Relaxed crystal structures

Ca2BiVO6 (Cmc21), relaxed in PBE:
{"group": "Cmc2_1", "cell": {"a": 8.995, "b": 12.15, "c": 5.581}, "sites": [["Bi", "4a", 0, 0.0888, 0.25], ["Ca", "8b", 0.3022, 0.1075, 0.7677], ["V", "4a", 0.5, 0.185, 0.3189], ["O", "8b", 0.1535, -0.0051, 0.0124], ["O", "8b", 0.3452, 0.2498, 0.4331], ["O", "4a", 0.5, 0.0583, 0.4584], ["O", "4a", 0.5, 0.1794, 0.0086]]}

Ca2BiO2(AsO4) (Cmc21), relaxed in PBE:
{"group": "Cmc2_1", "cell": {"a": 9.003, "b": 12.125, "c": 5.596}, "sites": [["Bi", "4a", 0, 0.0889, 0.25], ["Ca", "8b", 0.3012, 0.1066, 0.7632], ["As", "4a", 0.5, 0.1837, 0.3091], ["O", "8b", 0.1532, -0.0035, 0.0116], ["O", "8b", 0.344, 0.247, 0.4201], ["O", "4a", 0.5, 0.0559, 0.445], ["O", "4a", 0.5, 0.1811, 0.0032]]}

Bi2GeO5 (Cmc21), relaxed in PBE:
{"group": "Cmc2_1", "cell": {"a": 15.877, "b": 5.614, "c": 5.473}, "sites": [["Bi", "8b", 0.1692, 0.2178, 0.25], ["Ge", "4a", 0, 0.6842, 0.2983], ["O", "4a", 0, 0.4108, 0.4798], ["O", "8b", 0.0959, 0.8295, 0.3519], ["O", "8b", 0.25, 0.5127, 0.5274]]}

BiB3O6 (C2), relaxed in PBE:
{"group": "C2", "cell": {"a": 6.879, "b": 5.588, "c": 6.698, "beta": 105.07}, "sites": [["Bi", "2b", 0, 0.69, 0.5], ["B", "2a", 0, -0.0784, 0], ["B", "4c", 0.7484, 0.0916, 0.1937], ["O", "4c", 0.8447, 0.0736, 0.0434], ["O", "4c", 0.5946, 0.2631, 0.1812], ["O", "4c", 0.7827, 0.9648, 0.3766]]}

NaBiTi2O6 (R3), relaxed in PBE:
{"group": "R3", "cell": {"a": 5.511, "c": 13.856}, "sites": [["Bi", "3a", 0, 0, 0.29], ["Na", "3a", 0, 0, 0.7783], ["Ti", "3a", 0, 0, 0.0154], ["Ti", "3a", 0, 0, 0.5207], ["O", "9b", 0.1124, 0.3424, 0.0785], ["O", "9b", 0.6666, 0.8953, 0.5842]]}

Sr2BiO2(AsO4) (Cmc21), relaxed in PBE:
{"group": "Cmc2_1", "cell": {"a": 9.519, "b": 12.537, "c": 5.765}, "sites": [["Bi", "4a", 0, 0.0818, 0.25], ["Sr", "8b", 0.3009, 0.1103, 0.7659], ["As", "4a", 0.5, 0.1834, 0.3133], ["O", "8b", 0.1442, -0.004, 0.011], ["O", "8b", 0.3523, 0.2442, 0.4225], ["O", "4a", 0.5, 0.0571, 0.4341], ["O", "4a", 0.5, 0.1847, 0.0167]]}

Bi2WO6 (Aea2), relaxed in PBE:
{"group": "Aea2", "cell": {"a": 5.564, "b": 16.855, "c": 5.613}, "sites": [["W", "4a", 0, 0, 0], ["Bi", "8b", 0.5273, 0.1741, 0.9528], ["O", "8b", 0.9116, 0.1043, 0.079], ["O", "8b", 0.2606, 0.0236, 0.2959], ["O", "8b", 0.2345, 0.25, 0.2393]]}

Ba2BiNbO6 (R3), relaxed in PBE:
{"group": "R3", "cell": {"a": 6.134, "c": 14.9}, "sites": [["Bi", "3a", 0, 0, 0.0145], ["Nb", "3a", 0, 0, 0.5118], ["Ba", "3a", 0, 0, 0.2668], ["Ba", "3a", 0, 0, 0.7649], ["O", "9b", 0.124, 0.3639, 0.0941], ["O", "9b", 0.8772, 0.637, 0.9158]]}

Ba2BiNbO6 (Cmc21), relaxed in PBE:
{"group": "Cmc2_1", "cell": {"a": 10.258, "b": 13.34, "c": 5.991}, "sites": [["Bi", "4a", 0, 0.0721, 0.25], ["Ba", "8b", 0.2989, 0.1119, 0.7731], ["Nb", "4a", 0.5, 0.1883, 0.3194], ["O", "8b", 0.1342, -0.0058, 0.0105], ["O", "8b", 0.3516, 0.2484, 0.4377], ["O", "4a", 0.5, 0.0616, 0.4473], ["O", "4a", 0.5, 0.1856, 0.0082]]}

Ca2LaBiO6 (P21), relaxed in PBE:
{"group": "P2_1", "cell": {"a": 5.828, "b": 6.04, "c": 8.43, "beta": 89.64}, "sites": [["Bi", "2a", 0.2471, 0, 0.7437], ["Ca", "2a", 0.7539, 0.5018, 0.7383], ["La", "2a", 0.7322, 0.0568, -0.0022], ["Ca", "2a", 0.7527, 0.9583, 0.5076], ["O", "2a", 0.87, 0.449, 0.0111], ["O", "2a", 0.6253, 0.5798, 0.4841], ["O", "2a", 0.4384, 0.2833, 0.8282], ["O", "2a", 0.0881, 0.6948, 0.6839], ["O", "2a", 0.9367, 0.168, 0.7036], ["O", "2a", 0.5402, 0.8094, 0.8133]]}

Ca2LaBiO6 (Pc), relaxed in PBE:
{"group": "Pn", "cell": {"a": 5.799, "b": 6.053, "c": 8.444, "beta": 89.76}, "sites": [["Bi", "2a", 0.5, 0.7488, 0], ["Ca", "2a", -0.0003, 0.2542, 0.0017], ["La", "2a", 0.9831, 0.8054, 0.2473], ["Ca", "2a", 0.0168, 0.6979, 0.756], ["O", "2a", 0.1282, 0.189, 0.265], ["O", "2a", 0.8744, 0.316, 0.7361], ["O", "2a", 0.6809, 0.0399, 0.0759], ["O", "2a", 0.3205, 0.4593, 0.9251], ["O", "2a", 0.2029, 0.9351, 0.9421], ["O", "2a", 0.7975, 0.5658, 0.0596]]}

Sr2LaBiO6 (P21), relaxed in PBE:
{"group": "P2_1", "cell": {"a": 5.96, "b": 6.251, "c": 8.72, "beta": 89.69}, "sites": [["Bi", "2a", 0.2417, 0, 0.7531], ["Sr", "2a", 0.7491, 0.504, 0.7417], ["La", "2a", 0.7335, 0.0577, 0.9935], ["Sr", "2a", 0.7589, 0.9581, 0.509], ["O", "2a", 0.8842, 0.4321, 0.0145], ["O", "2a", 0.6388, 0.5715, 0.4708], ["O", "2a", 0.4223, 0.2782, 0.8383], ["O", "2a", 0.087, 0.7096, 0.6833], ["O", "2a", 0.935, 0.1618, 0.7202], ["O", "2a", 0.5293, 0.818, 0.8214]]}

Sr2LaBiO6 (P21/c), relaxed in PBE:
{"group": "P2_1/n", "cell": {"a": 6.034, "b": 6.229, "c": 8.666, "beta": 90.29}, "sites": [["Bi", "2b", 0.5, 0, 0], ["La", "2c", 0, 0.5, 0], ["Sr", "4e", 0.9857, 0.0481, 0.2482], ["O", "4e", 0.1081, 0.452, 0.2661], ["O", "4e", 0.6848, 0.2828, 0.0628], ["O", "4e", 0.2146, 0.1902, 0.9472]]}

BiCd2O2(AsO4) (Cmc21), relaxed in PBE:
{"group": "Cmc2_1", "cell": {"a": 8.814, "b": 12.312, "c": 5.513}, "sites": [["Bi", "4a", 0, 0.0923, 0.25], ["Cd", "8b", 0.3018, 0.1044, 0.7606], ["As", "4a", 0.5, 0.187, 0.3053], ["O", "8b", 0.1546, -0.003, 0.0121], ["O", "8b", 0.3403, 0.2515, 0.4087], ["O", "4a", 0.5, 0.0654, 0.4633], ["O", "4a", 0.5, 0.1751, -0.0071]]}

BiNbO4 (Cc), relaxed in PBE:
{"group": "Cc", "cell": {"a": 12.211, "b": 5.045, "c": 5.778, "beta": 100.03}, "sites": [["Bi", "4a", 0, 0.2142, 0.265], ["Nb", "4a", 0.2547, 0.2397, 0.0479], ["O", "4a", 0.1053, 0.0934, 0.9584], ["O", "4a", 0.4106, 0.4048, 0.0576], ["O", "4a", 0.2106, 0.5261, 0.7602], ["O", "4a", 0.3134, -0.0308, 0.2625]]}
